Relaxed crystal structures

Ba2CuO2Br (R-3m), relaxed in r2SCAN+rVV10:
{"group": "R-3m", "cell": {"a": 4.285, "c": 29.058}, "sites": [["Ba", "6c", 0, 0, 0.2484], ["Cu", "3a", 0, 0, 0], ["O", "6c", 0, 0, 0.0614], ["Br", "3b", 0, 0, 0.5]]}

BaNbO3Br (I4mm), relaxed in r2SCAN+rVV10:
{"group": "I4mm", "cell": {"a": 4.009, "c": 13.8}, "sites": [["Ba", "2a", 0, 0, 0.6305], ["Nb", "2a", 0, 0, 0.9584], ["O", "2a", 0, 0, 0.8348], ["O", "4b", 0, 0.5, -0.0044], ["Br", "2a", 0, 0, 0.2253]]}

BaUO3Br (I4mm), relaxed in r2SCAN+rVV10:
{"group": "I4mm", "cell": {"a": 4.363, "c": 13.385}, "sites": [["Ba", "2a", 0, 0, 0.6352], ["U", "2a", 0, 0, 0.9682], ["O", "2a", 0, 0, 0.8279], ["O", "4b", 0, 0.5, 0.0041], ["Br", "2a", 0, 0, 0.2045]]}

BaWO3Br2 (Imm2), relaxed in r2SCAN+rVV10:
{"group": "Imm2", "cell": {"a": 3.849, "b": 6.698, "c": 11.331}, "sites": [["W", "2a", 0, 0, 0], ["O", "2b", 0.5, 0, 0.9855], ["O", "4d", 0, 0.2198, 0.0875], ["Br", "4d", 0, 0.252, 0.8197], ["Ba", "2a", 0, 0, 0.5372]]}

LiBa2O2Br (P3m1), relaxed in r2SCAN+rVV10:
{"group": "P3m1", "cell": {"a": 4.198, "c": 9.571}, "sites": [["Ba", "1b", "1/3", "2/3", 0.0566], ["Ba", "1c", "2/3", "1/3", 0.7043], ["Li", "1c", "2/3", "1/3", 0.31], ["O", "1c", "2/3", "1/3", 0.1248], ["O", "1b", "1/3", "2/3", 0.7849], ["Br", "1a", 0, 0, 0.4313]]}

LiBa2O2Br (I4/mmm), relaxed in r2SCAN+rVV10:
{"group": "I4/mmm", "cell": {"a": 5.018, "c": 10.595}, "sites": [["Li", "2a", 0, 0, 0], ["Ba", "4d", 0, 0.5, 0.25], ["O", "4e", 0, 0, 0.1697], ["Br", "2b", 0, 0, 0.5]]}

NaBa2O2Br (Imm2), relaxed in r2SCAN+rVV10:
{"group": "Imm2", "cell": {"a": 4.497, "b": 12.162, "c": 5.399}, "sites": [["Na", "2a", 0, 0, 0], ["O", "4d", 0, 0.1855, 0.0157], ["Br", "2b", 0.5, 0, 0.5453], ["Ba", "4d", 0, 0.2119, 0.5088]]}

BaAuO2Br (Ama2), relaxed in r2SCAN+rVV10:
{"group": "Ama2", "cell": {"a": 7.408, "b": 3.865, "c": 15.119}, "sites": [["Au", "4a", 0, 0, 0], ["O", "4a", 0, 0, 0.8679], ["O", "4b", 0.25, 0.2093, -0.0068], ["Br", "4a", 0, 0, 0.1617], ["Ba", "4b", 0.25, 0.513, 0.8391]]}

Ba2CuO2Br (R3m), relaxed in r2SCAN+rVV10:
{"group": "R3m", "cell": {"a": 4.138, "c": 30.6}, "sites": [["Ba", "3a", 0, 0, 0], ["Ba", "3a", 0, 0, 0.4326], ["Cu", "3a", 0, 0, 0.1844], ["O", "3a", 0, 0, 0.1264], ["O", "3a", 0, 0, 0.7005], ["Br", "3a", 0, 0, 0.2575]]}

BaMoO3Br2 (Cm), relaxed in r2SCAN+rVV10:
{"group": "Cm", "cell": {"a": 11.774, "b": 6.6, "c": 4.064, "beta": 109.59}, "sites": [["Mo", "2a", 0, 0, 0.05], ["O", "2a", 0.9885, 0, 0.4675], ["O", "4b", 0.0851, 0.2215, 0.0617], ["Br", "4b", 0.8171, 0.2509, 0.7846], ["Ba", "2a", 0.5404, 0, 0.5304]]}

BaMoO3Br2 (P3m1), relaxed in r2SCAN+rVV10:
{"group": "P3m1", "cell": {"a": 5.852, "c": 6.574}, "sites": [["Mo", "1a", 0, 0, 0.093], ["O", "3d", 0.1593, 0.3186, 0.0026], ["Br", "1a", 0, 0, 0.4667], ["Br", "1c", "2/3", "1/3", 0.6737], ["Ba", "1b", "1/3", "2/3", 0.7065]]}
